Relaxed crystal structures

Ti3Se (Cmcm), relaxed in r2SCAN:
{"group": "Cmcm", "cell": {"a": 3.412, "b": 9.527, "c": 8.015}, "sites": [["Ti", "4c", 0, 0.0547, 0.25], ["Ti", "8f", 0, 0.365, 0.0398], ["Se", "4c", 0, 0.769, 0.25]]}

TiTaSe (P4/nmm), relaxed in r2SCAN:
{"group": "P4/nmm", "origin": 2, "cell": {"a": 3.361, "c": 10.153}, "sites": [["Ti", "2c", 0.25, 0.25, 0.2425], ["Ta", "2c", 0.25, 0.25, 0.9248], ["Se", "2c", 0.25, 0.25, 0.6541]]}

TiWSe (P4/nmm), relaxed in r2SCAN:
{"group": "P4/nmm", "origin": 2, "cell": {"a": 3.298, "c": 9.928}, "sites": [["Ti", "2c", 0.25, 0.25, 0.2335], ["W", "2c", 0.25, 0.25, 0.9284], ["Se", "2c", 0.25, 0.25, 0.6551]]}
